Relaxed crystal structures

FeN2 (Pnnm), no spin, relaxed in r2SCAN:
{"group": "Pnnm", "cell": {"a": 3.814, "b": 4.6, "c": 2.571}, "sites": [["Fe", "2a", 0, 0, 0], ["N", "4g", 0.13, 0.4059, 0]]}

FeTiN2 (I41/amd), relaxed in r2SCAN:
{"group": "I4_1/amd", "origin": 1, "cell": {"a": 4.214, "c": 8.532}, "sites": [["Fe", "4a", 0, 0, 0], ["Ti", "4b", 0, 0, 0.5], ["N", "8e", 0, 0, 0.2585]]}

MgTiN2 (I41/amd), no spin, relaxed in r2SCAN:
{"group": "I4_1/amd", "origin": 1, "cell": {"a": 4.238, "c": 8.628}, "sites": [["Mg", "4a", 0, 0, 0], ["Ti", "4b", 0, 0, 0.5], ["N", "8e", 0, 0, 0.2623]]}

LiFeN (Pmma), relaxed in r2SCAN:
{"group": "Pmma", "cell": {"a": 4.137, "b": 3.509, "c": 4.499}, "sites": [["Li", "2e", 0.25, 0, 0.2049], ["Fe", "2f", 0.25, 0.5, 0.6771], ["N", "2e", 0.25, 0, 0.7295]]}

FeVN2 (P63/mmc), relaxed in r2SCAN:
{"group": "P6_3/mmc", "cell": {"a": 2.766, "c": 10.298}, "sites": [["Fe", "2a", 0, 0, 0], ["V", "2b", 0, 0, 0.25], ["N", "4f", "1/3", "2/3", 0.1291]]}

FeVN2 (P63/mmc), relaxed in r2SCAN:
{"group": "P6_3/mmc", "cell": {"a": 2.806, "c": 10.42}, "sites": [["Fe", "2a", 0, 0, 0], ["V", "2b", 0, 0, 0.25], ["N", "4f", "1/3", "2/3", 0.131]]}

FeTiN2 (P63/mmc), relaxed in r2SCAN:
{"group": "P6_3/mmc", "cell": {"a": 2.973, "c": 9.962}, "sites": [["Ti", "2a", 0, 0, 0], ["Fe", "2d", "1/3", "2/3", 0.75], ["N", "4f", "1/3", "2/3", 0.1142]]}
